Relaxed structures from a DFT study of an adlayer of CN on Mo/Si-terminated tetragonal MoSi2(110)

They can include metastable forms and reference structures, such as a clean host or a free molecule. Learned potentials proposed many of the starting structures, and made any amorphous part.

A slab (C16Mo28N16Si56), relaxed in rev-vdW-DF2 with the first 42 atoms held:
116
Lattice="12.0174 0 0 -6.0044 10.4182 0 0 0 25" pbc="T T F"
Si 10.746 0.245 6
Mo 8.155 0.744 6
Si 5.564 1.243 6
Si 3.021 1.733 6
Mo 0.43 2.232 6
Si 9.857 2.732 6
Si 7.314 3.222 6
Mo 4.723 3.721 6
Si 2.132 4.22 6
Si -0.411 4.71 6
Mo -3.002 5.209 6
Si 6.424 5.708 6
Si 3.881 6.198 6
Mo 1.29 6.697 6
Si -1.301 7.197 6
Si -3.844 7.686 6
Mo 5.583 8.186 6
Si 2.992 8.685 6
Si 0.449 9.175 6
Mo -2.142 9.674 6
Si -4.733 10.173 6
Mo 0 0 8.274
Si 9.426 0.499 8.274
Si 6.884 0.989 8.274
Mo 4.293 1.488 8.274
Si 1.702 1.988 8.274
Si -0.841 2.477 8.274
Mo 8.585 2.977 8.274
Si 5.994 3.476 8.274
Si 3.451 3.966 8.274
Mo 0.86 4.465 8.274
Si -1.731 4.964 8.274
Si 7.744 5.454 8.274
Mo 5.153 5.953 8.274
Si 2.562 6.452 8.274
Si 0.019 6.942 8.274
Mo -2.572 7.441 8.274
Si 6.854 7.941 8.274
Si 4.312 8.431 8.274
Mo 1.721 8.93 8.274
Si -0.871 9.429 8.274
Si -3.413 9.919 8.274
Si 2.129 4.309 10.43
Mo 8.127 0.743 10.464
Si 5.564 1.219 10.54
Si 3.013 1.607 10.524
Mo 0.465 2.257 10.466
Si 7.304 3.202 10.505
Mo 1.287 6.703 10.5
Si -1.302 7.162 10.532
Si 3.014 8.744 10.532
Si 0.438 9.186 10.505
Mo -2.146 9.618 10.538
Si -4.751 10.205 10.543
Si 10.736 0.31 10.629
Si 9.898 2.685 10.593
Mo 4.715 3.736 10.57
Si -0.417 4.678 10.556
Mo -2.995 5.223 10.569
Si 6.419 5.726 10.624
Si 3.9 6.202 10.568
Si -3.858 7.678 10.588
Mo 5.572 8.187 10.568
Si 2.852 3.209 12.363
Mo 8.511 2.922 12.688
Si 2.577 6.629 12.683
Si 0.003 6.945 12.737
Mo 1.688 8.937 12.715
Si -3.481 9.947 12.747
Mo 0.089 0.066 12.774
Si 6.925 1.005 12.75
Mo 4.321 1.341 12.799
Si 6.011 3.515 12.781
Mo 0.892 4.61 12.845
Si -1.715 4.756 12.822
Si -0.821 9.382 12.787
Si 7.699 5.362 12.916
Mo 5.173 6.078 12.917
Mo -2.611 7.346 12.913
Si 6.858 8.009 12.934
Si 4.314 8.707 12.853
Si -0.94 2.498 13.433
Si 9.511 0.544 13.509
Si 1.443 1.933 13.843
C 2.715 4.843 13.793
C 5.308 2.859 14.347
N 3.828 4.936 14.264
C 3.535 0.224 14.416
C -2.402 5.744 14.406
C 4.836 7.59 14.443
C 1.973 7.764 14.439
C -1.324 8.077 14.442
C 1.026 10.139 14.361
C -3.883 7.806 14.549
C 6.418 5.493 14.562
C 8.187 2.865 14.734
C 0.493 5.035 14.842
C -5.733 10.375 14.84
N 4.849 2.156 15.177
C 9.487 0.187 15.313
C -1.012 2.641 15.269
N 6.601 0.166 15.372
C 1.966 2.424 15.517
N -2.37 5.331 15.517
N 2.136 7.299 15.509
N -0.764 8.161 15.481
N -2.823 10.219 15.464
N -4.38 7.934 15.61
N 4.821 7.899 15.587
N 6.714 5.236 15.673
N 7.949 2.78 15.881
N 0.386 5.324 15.974
N -5.591 10.385 16.007
N -1.025 2.713 16.434
N 3.431 10.208 16.407
N 2.398 2.881 16.498

A slab (C16Mo28N16Si56), relaxed in rev-vdW-DF2 with the first 42 atoms held:
116
Lattice="12.0174 0 0 -6.0044 10.4182 0 0 0 25" pbc="T T F"
Si 10.746 0.245 6
Mo 8.155 0.744 6
Si 5.564 1.243 6
Si 3.021 1.733 6
Mo 0.43 2.232 6
Si 9.857 2.732 6
Si 7.314 3.222 6
Mo 4.723 3.721 6
Si 2.132 4.22 6
Si -0.411 4.71 6
Mo -3.002 5.209 6
Si 6.424 5.708 6
Si 3.881 6.198 6
Mo 1.29 6.697 6
Si -1.301 7.197 6
Si -3.844 7.686 6
Mo 5.583 8.186 6
Si 2.992 8.685 6
Si 0.449 9.175 6
Mo -2.142 9.674 6
Si -4.733 10.173 6
Mo 0 0 8.274
Si 9.426 0.499 8.274
Si 6.884 0.989 8.274
Mo 4.293 1.488 8.274
Si 1.702 1.988 8.274
Si -0.841 2.477 8.274
Mo 8.585 2.977 8.274
Si 5.994 3.476 8.274
Si 3.451 3.966 8.274
Mo 0.86 4.465 8.274
Si -1.731 4.964 8.274
Si 7.744 5.454 8.274
Mo 5.153 5.953 8.274
Si 2.562 6.452 8.274
Si 0.019 6.942 8.274
Mo -2.572 7.441 8.274
Si 6.854 7.941 8.274
Si 4.312 8.431 8.274
Mo 1.721 8.93 8.274
Si -0.871 9.429 8.274
Si -3.413 9.919 8.274
Si 2.122 4.311 10.443
Mo 8.127 0.736 10.47
Si 5.56 1.212 10.547
Si 3.008 1.619 10.53
Mo 0.464 2.262 10.47
Si 7.3 3.198 10.501
Mo 9.02 5.194 10.537
Mo 1.308 6.711 10.459
Si 3.008 8.737 10.543
Si 0.441 9.162 10.542
Mo -2.152 9.632 10.514
Si -4.747 10.199 10.542
Si 10.733 0.309 10.629
Si 9.904 2.693 10.589
Mo 4.718 3.742 10.562
Si -0.397 4.72 10.593
Si 6.423 5.729 10.617
Si 3.897 6.206 10.556
Si -1.266 7.152 10.583
Si -3.862 7.665 10.569
Mo 5.572 8.192 10.552
Si 2.893 3.263 12.386
Si 2.543 6.643 12.61
Mo 8.514 2.922 12.688
Si -0.881 9.225 12.72
Si -3.462 9.928 12.743
Mo 0.089 0.058 12.767
Si 6.909 0.989 12.757
Mo 4.327 1.347 12.771
Si 6.022 3.518 12.763
Si -1.699 4.774 12.789
Mo -2.667 7.336 12.777
Si 4.321 8.68 12.839
Mo 1.703 8.956 12.779
Mo 0.902 4.666 12.887
Si 7.695 5.377 12.895
Mo 5.174 6.086 12.905
Si 6.892 8.003 12.938
Si -0.953 2.483 13.447
Si 9.503 0.523 13.507
Si -0.041 7.068 13.686
Si 1.486 1.924 13.765
C 2.748 4.895 13.791
C 3.764 0.029 14.343
C 5.312 2.873 14.327
N 3.856 4.949 14.279
C -2.352 5.899 14.342
C 4.896 7.6 14.437
C 0.966 10.15 14.399
C 6.435 5.52 14.544
C -3.685 7.849 14.543
C 2.089 7.816 14.507
C 8.189 2.863 14.728
C -5.703 10.347 14.825
C 0.621 4.88 14.935
N 4.838 2.157 15.138
C 9.489 0.176 15.313
C -1 2.6 15.283
N -2.237 5.261 15.339
N 6.547 0.148 15.424
C -0.485 7.576 15.401
N -2.535 10.073 15.43
C 2.016 2.281 15.47
N 2.318 7.255 15.521
N 6.84 5.291 15.627
N -4.291 7.943 15.551
N 4.914 7.918 15.578
N 7.939 2.765 15.874
N -5.53 10.342 15.988
N 0.636 5.046 16.099
N -1.003 2.611 16.45
N -0.804 8.038 16.423
N 3.439 10.192 16.406
N 2.439 2.639 16.496

A slab (C16Mo28N16Si56), relaxed in rev-vdW-DF2 with the first 42 atoms held:
116
Lattice="12.0174 0 0 -6.0044 10.4182 0 0 0 25" pbc="T T F"
Si 10.746 0.245 6
Mo 8.155 0.744 6
Si 5.564 1.243 6
Si 3.021 1.733 6
Mo 0.43 2.232 6
Si 9.857 2.732 6
Si 7.314 3.222 6
Mo 4.723 3.721 6
Si 2.132 4.22 6
Si -0.411 4.71 6
Mo -3.002 5.209 6
Si 6.424 5.708 6
Si 3.881 6.198 6
Mo 1.29 6.697 6
Si -1.301 7.197 6
Si -3.844 7.686 6
Mo 5.583 8.186 6
Si 2.992 8.685 6
Si 0.449 9.175 6
Mo -2.142 9.674 6
Si -4.733 10.173 6
Mo 0 0 8.274
Si 9.426 0.499 8.274
Si 6.884 0.989 8.274
Mo 4.293 1.488 8.274
Si 1.702 1.988 8.274
Si -0.841 2.477 8.274
Mo 8.585 2.977 8.274
Si 5.994 3.476 8.274
Si 3.451 3.966 8.274
Mo 0.86 4.465 8.274
Si -1.731 4.964 8.274
Si 7.744 5.454 8.274
Mo 5.153 5.953 8.274
Si 2.562 6.452 8.274
Si 0.019 6.942 8.274
Mo -2.572 7.441 8.274
Si 6.854 7.941 8.274
Si 4.312 8.431 8.274
Mo 1.721 8.93 8.274
Si -0.871 9.429 8.274
Si -3.413 9.919 8.274
Si 2.131 4.303 10.431
Mo 8.124 0.743 10.458
Si 5.561 1.218 10.536
Si 3.011 1.608 10.527
Mo 0.467 2.26 10.457
Si 7.303 3.2 10.506
Mo 1.29 6.698 10.502
Si -1.302 7.16 10.531
Si 3.007 8.741 10.527
Si 0.433 9.185 10.502
Mo -2.147 9.614 10.536
Si -4.747 10.207 10.538
Si 10.74 0.321 10.616
Si 9.9 2.684 10.592
Mo 4.717 3.739 10.578
Si -0.417 4.675 10.556
Mo -2.994 5.221 10.569
Si 6.415 5.721 10.64
Si 3.906 6.202 10.585
Si -3.859 7.674 10.587
Mo 5.568 8.183 10.582
Si 2.874 3.219 12.369
Si 6.922 0.996 12.736
Mo 8.517 2.911 12.687
Si 2.577 6.63 12.686
Si 0.002 6.935 12.727
Mo 1.672 8.936 12.701
Si -3.487 9.934 12.747
Mo 0.099 0.087 12.758
Mo 4.317 1.33 12.801
Si 6.017 3.501 12.801
Mo 0.897 4.601 12.843
Si -1.713 4.751 12.824
Si 4.278 8.815 12.835
Si -0.829 9.371 12.79
Si 7.708 5.35 12.912
Mo -2.618 7.341 12.917
Si 6.843 7.987 12.919
Mo 5.171 6.017 12.97
Si -0.91 2.508 13.429
Si 9.504 0.587 13.537
Si 1.472 1.935 13.836
C 2.725 4.839 13.79
N 3.837 4.842 14.28
C 3.521 0.223 14.417
C 5.324 2.812 14.358
C -2.372 5.753 14.412
C 1.923 7.747 14.424
C 4.645 7.843 14.373
C -1.341 8.1 14.444
C 1.032 10.143 14.355
C -3.908 7.781 14.542
C 6.463 5.422 14.568
C 8.212 2.831 14.736
C -5.746 10.343 14.827
C 0.524 4.997 14.852
N 4.872 2.108 15.191
C 9.499 0.14 15.322
C -0.998 2.627 15.269
N 4.793 7.174 15.337
N 6.621 0.152 15.38
N -2.859 10.197 15.45
C 1.975 2.4 15.525
N -2.318 5.323 15.516
N 2.051 7.346 15.526
N -0.791 8.178 15.489
N -4.462 7.902 15.576
N 6.835 5.154 15.654
N 7.993 2.713 15.883
N 0.437 5.269 15.989
N -5.616 10.332 15.994
N -1.015 2.654 16.435
N 3.474 10.053 16.372
N 2.405 2.827 16.52

A slab (C21Mo28N21Si56), relaxed in rev-vdW-DF2 with the first 42 atoms held:
126
Lattice="12.0174 0 0 -6.0044 10.4182 0 0 0 25" pbc="T T F"
Si 10.746 0.245 6
Mo 8.155 0.744 6
Si 5.564 1.243 6
Si 3.021 1.733 6
Mo 0.43 2.232 6
Si 9.857 2.732 6
Si 7.314 3.222 6
Mo 4.723 3.721 6
Si 2.132 4.22 6
Si -0.411 4.71 6
Mo -3.002 5.209 6
Si 6.424 5.708 6
Si 3.881 6.198 6
Mo 1.29 6.697 6
Si -1.301 7.197 6
Si -3.844 7.686 6
Mo 5.583 8.186 6
Si 2.992 8.685 6
Si 0.449 9.175 6
Mo -2.142 9.674 6
Si -4.733 10.173 6
Mo 0 0 8.274
Si 9.426 0.499 8.274
Si 6.884 0.989 8.274
Mo 4.293 1.488 8.274
Si 1.702 1.988 8.274
Si -0.841 2.477 8.274
Mo 8.585 2.977 8.274
Si 5.994 3.476 8.274
Si 3.451 3.966 8.274
Mo 0.86 4.465 8.274
Si -1.731 4.964 8.274
Si 7.744 5.454 8.274
Mo 5.153 5.953 8.274
Si 2.562 6.452 8.274
Si 0.019 6.942 8.274
Mo -2.572 7.441 8.274
Si 6.854 7.941 8.274
Si 4.312 8.431 8.274
Mo 1.721 8.93 8.274
Si -0.871 9.429 8.274
Si -3.413 9.919 8.274
Mo 0.46 2.223 10.439
Si 10.742 0.272 10.53
Mo 8.163 0.774 10.498
Si 3.064 1.738 10.53
Mo 4.745 3.711 10.492
Si -0.382 4.679 10.515
Mo 1.271 6.661 10.502
Si -3.822 7.694 10.549
Mo 5.583 8.176 10.47
Si 0.504 9.15 10.45
Mo -2.129 9.656 10.524
Si 9.904 2.708 10.605
Si 7.312 3.228 10.558
Mo -2.986 5.232 10.579
Si 6.421 5.721 10.649
Si 3.886 6.19 10.589
Si 3.044 8.678 10.599
Si -4.722 10.186 10.575
Si 5.598 1.251 10.651
Si 2.193 4.195 10.669
Si -1.275 7.177 10.659
Si -0.665 9.509 12.506
Si 1.706 2.026 12.591
Si 6.779 8.089 12.596
Si 9.481 0.401 12.657
Si 5.87 3.572 12.723
Si -1.559 4.621 12.676
Si 2.565 6.379 12.685
Mo 1.726 8.907 12.693
Mo 0.032 0.137 12.756
Mo 8.488 3.027 12.839
Mo 0.867 4.402 12.889
Mo 4.223 1.409 12.974
Si 7.699 5.495 13.024
Mo 5.097 6.072 12.989
Si 0.171 6.878 12.962
Mo -2.574 7.65 13.034
Si 7.097 0.912 13.094
Si -3.611 9.96 13.188
C 0.277 2.125 13.948
C -2.619 5.471 13.931
C -1.87 9.743 13.979
N 5.893 1.264 14.301
N -0.851 7.341 14.303
Si 10.472 2.3 14.354
N 6.65 6.007 14.378
N 4.183 5.119 14.517
N -4.881 10.096 14.517
C 4.662 7.496 14.718
C 7.751 3.196 14.785
C 0.943 4.915 14.836
C 3.696 2.213 14.954
N 1.738 8.51 14.978
C -0.594 8.336 15.148
N 0.984 1.914 15.2
N -3.263 7.87 15.162
N -1.294 9.487 15.166
N -2.529 5.379 15.316
C 1.299 0.638 15.446
C 3.6 4.674 15.431
C 6.627 6.756 15.438
N 10.218 0.771 15.45
C 5.662 1.385 15.588
Si 2.253 3.295 15.581
C -1.94 4.362 15.71
C -4.12 7.323 15.733
N 5.511 7.491 15.728
Si 3.322 8.347 15.71
C 0.709 8.359 15.719
N 7.321 3.495 15.837
C 3.886 10.136 15.816
N -1.434 3.28 15.88
N 4.496 1.966 15.97
N 0.641 5.39 15.956
C 6.624 0.943 16.553
C 1.864 0.27 16.713
N 7.426 0.46 17.243
N 1.728 3.668 17.21
C 0.998 4.715 17.179
N 3.143 7.706 17.286
N -3.749 10.292 17.734
C 0.37 5.293 18.339
C 3.066 7.168 18.341
N -0.203 5.743 19.243

A slab (C21Mo28N21Si56), relaxed in rev-vdW-DF2 with the first 42 atoms held:
126
Lattice="12.0174 0 0 -6.0044 10.4182 0 0 0 25" pbc="T T F"
Si 10.746 0.245 6
Mo 8.155 0.744 6
Si 5.564 1.243 6
Si 3.021 1.733 6
Mo 0.43 2.232 6
Si 9.857 2.732 6
Si 7.314 3.222 6
Mo 4.723 3.721 6
Si 2.132 4.22 6
Si -0.411 4.71 6
Mo -3.002 5.209 6
Si 6.424 5.708 6
Si 3.881 6.198 6
Mo 1.29 6.697 6
Si -1.301 7.197 6
Si -3.844 7.686 6
Mo 5.583 8.186 6
Si 2.992 8.685 6
Si 0.449 9.175 6
Mo -2.142 9.674 6
Si -4.733 10.173 6
Mo 0 0 8.274
Si 9.426 0.499 8.274
Si 6.884 0.989 8.274
Mo 4.293 1.488 8.274
Si 1.702 1.988 8.274
Si -0.841 2.477 8.274
Mo 8.585 2.977 8.274
Si 5.994 3.476 8.274
Si 3.451 3.966 8.274
Mo 0.86 4.465 8.274
Si -1.731 4.964 8.274
Si 7.744 5.454 8.274
Mo 5.153 5.953 8.274
Si 2.562 6.452 8.274
Si 0.019 6.942 8.274
Mo -2.572 7.441 8.274
Si 6.854 7.941 8.274
Si 4.312 8.431 8.274
Mo 1.721 8.93 8.274
Si -0.871 9.429 8.274
Si -3.413 9.919 8.274
Si 10.771 0.255 10.516
Mo 8.182 0.724 10.517
Si 3.047 1.725 10.505
Si -0.418 4.717 10.52
Mo 9.023 5.179 10.469
Si 3.914 6.212 10.499
Mo 1.332 6.68 10.538
Si -3.807 7.67 10.493
Mo 5.582 8.221 10.528
Si 0.441 9.166 10.519
Mo -2.141 9.659 10.474
Mo 0.459 2.248 10.575
Si 9.863 2.728 10.594
Si 7.336 3.186 10.565
Mo 4.715 3.747 10.594
Si 2.151 4.24 10.55
Si 6.471 5.715 10.61
Si -1.28 7.162 10.603
Si 3.016 8.706 10.573
Si -4.686 10.19 10.559
Si 5.61 1.225 10.651
Si 7.001 8.015 12.541
Si -1.832 4.921 12.63
Si -0.987 9.298 12.576
Si 9.445 0.505 12.685
Si 1.837 2.169 12.707
Si 6.169 3.642 12.696
Si 2.71 6.641 12.652
Mo 4.35 1.553 12.799
Mo 0.737 4.421 12.835
Mo 5.272 6.073 12.817
Mo -2.573 7.354 12.845
Mo 1.533 8.822 12.82
Mo -5.954 10.41 12.772
Mo 8.633 2.881 13.008
Si 3.473 4.082 12.956
Si 4.371 8.462 13.046
Si -0.894 2.363 13.118
Si -0.189 6.694 13.414
Si -3.429 10.274 13.388
Si 6.437 0.468 13.704
Si 7.576 5.844 13.744
N 2.503 5.332 13.918
N 3.239 9.611 13.989
C 4.809 3.44 14.053
N 1.554 1.118 14.217
C 7.926 1.438 14.325
C -2.853 8.835 14.341
C 5.964 9.155 14.335
C 1.308 7.602 14.384
C 8.392 4.379 14.499
N 10.13 2.627 14.558
C 0.636 3.541 14.553
N -1.461 6.836 14.636
N 5.113 1.013 14.707
N 6.044 6.26 14.73
C 2.343 5.779 15.255
C 2.982 10.085 15.299
N 8.381 0.817 15.399
N 5.109 3.253 15.351
N 1.746 6.945 15.399
N 6.174 8.525 15.397
C 1.301 1.594 15.479
N 0.866 2.863 15.581
C 6.316 7.196 15.644
N -2.432 8.719 15.588
C 5.297 1.991 15.663
C 9.87 3.273 15.685
N 8.933 4.258 15.687
C -1.645 7.626 15.702
C 2.803 5.033 16.361
C 3.385 9.317 16.426
C 1.561 0.82 16.633
C -1.533 2.917 16.928
C 6.809 6.824 16.933
C -0.986 7.317 16.931
C 5.761 1.6 16.958
N 3.171 4.372 17.248
N 3.756 8.623 17.283
N 1.773 0.147 17.561
N -1.111 2.542 17.945
N -0.407 6.999 17.889
N 6.154 1.208 17.98
N 7.248 6.488 17.957

A slab (C21Mo28N21Si56), relaxed in rev-vdW-DF2 with the first 42 atoms held:
126
Lattice="12.0174 0 0 -6.0044 10.4182 0 0 0 25" pbc="T T F"
Si 10.746 0.245 6
Mo 8.155 0.744 6
Si 5.564 1.243 6
Si 3.021 1.733 6
Mo 0.43 2.232 6
Si 9.857 2.732 6
Si 7.314 3.222 6
Mo 4.723 3.721 6
Si 2.132 4.22 6
Si -0.411 4.71 6
Mo -3.002 5.209 6
Si 6.424 5.708 6
Si 3.881 6.198 6
Mo 1.29 6.697 6
Si -1.301 7.197 6
Si -3.844 7.686 6
Mo 5.583 8.186 6
Si 2.992 8.685 6
Si 0.449 9.175 6
Mo -2.142 9.674 6
Si -4.733 10.173 6
Mo 0 0 8.274
Si 9.426 0.499 8.274
Si 6.884 0.989 8.274
Mo 4.293 1.488 8.274
Si 1.702 1.988 8.274
Si -0.841 2.477 8.274
Mo 8.585 2.977 8.274
Si 5.994 3.476 8.274
Si 3.451 3.966 8.274
Mo 0.86 4.465 8.274
Si -1.731 4.964 8.274
Si 7.744 5.454 8.274
Mo 5.153 5.953 8.274
Si 2.562 6.452 8.274
Si 0.019 6.942 8.274
Mo -2.572 7.441 8.274
Si 6.854 7.941 8.274
Si 4.312 8.431 8.274
Mo 1.721 8.93 8.274
Si -0.871 9.429 8.274
Si -3.413 9.919 8.274
Si 10.698 0.256 10.546
Mo 8.155 0.745 10.498
Si 5.612 1.235 10.546
Si 2.973 1.744 10.546
Mo 0.43 2.233 10.498
Si 9.904 2.722 10.546
Si 7.266 3.232 10.546
Mo 4.723 3.721 10.498
Si 2.18 4.211 10.546
Si -0.459 4.72 10.546
Mo -3.002 5.21 10.498
Si 6.472 5.699 10.546
Si 3.833 6.208 10.546
Mo 1.29 6.698 10.499
Si -1.252 7.187 10.546
Si -3.892 7.697 10.546
Mo 5.583 8.186 10.498
Si 3.04 8.676 10.546
Si 0.401 9.186 10.546
Mo -2.142 9.675 10.499
Si -4.685 10.165 10.546
Mo 0 0.002 12.654
Mo 4.293 1.491 12.654
Mo 8.585 2.977 12.654
Mo 0.86 4.465 12.654
Mo 5.153 5.954 12.654
Mo -2.572 7.442 12.653
Mo 1.721 8.932 12.654
Si 9.458 0.495 13.228
Si 6.852 0.997 13.229
Si 1.733 1.983 13.228
Si -0.873 2.485 13.229
Si 6.026 3.471 13.229
Si 3.42 3.973 13.229
Si -1.698 4.96 13.226
Si 7.712 5.461 13.228
Si 2.594 6.447 13.225
Si -0.013 6.95 13.226
Si 6.886 7.935 13.226
Si 4.28 8.438 13.226
Si -0.838 9.425 13.225
Si -3.446 9.927 13.224
C 0.002 0.003 14.641
C 4.293 1.492 14.642
C 8.586 2.979 14.642
C 0.861 4.466 14.641
C 5.154 5.956 14.641
C -2.571 7.443 14.641
C 1.721 8.933 14.641
C 9.449 0.497 15.114
C 6.863 0.995 15.114
C 1.724 1.986 15.114
C -0.862 2.483 15.114
C 6.017 3.474 15.114
C 3.431 3.973 15.114
C -1.709 4.962 15.112
C 7.724 5.46 15.113
C 2.583 6.451 15.111
C -0.001 6.948 15.111
C 6.876 7.94 15.111
C 4.292 8.437 15.112
C -0.85 9.428 15.11
C -3.432 9.925 15.11
N 0.003 0.003 15.837
N 4.294 1.492 15.837
N 8.586 2.98 15.837
N 0.862 4.468 15.837
N 5.154 5.957 15.837
N -2.57 7.445 15.836
N 1.722 8.933 15.836
N 9.438 0.502 16.289
N 6.876 0.992 16.289
N 1.713 1.991 16.289
N -0.848 2.481 16.289
N 6.005 3.48 16.289
N 3.444 3.971 16.289
N -1.72 4.968 16.287
N 7.738 5.458 16.288
N 2.571 6.457 16.285
N 0.012 6.946 16.286
N 6.866 7.946 16.286
N 4.306 8.434 16.287
N -0.861 9.432 16.285
N -3.419 9.923 16.284
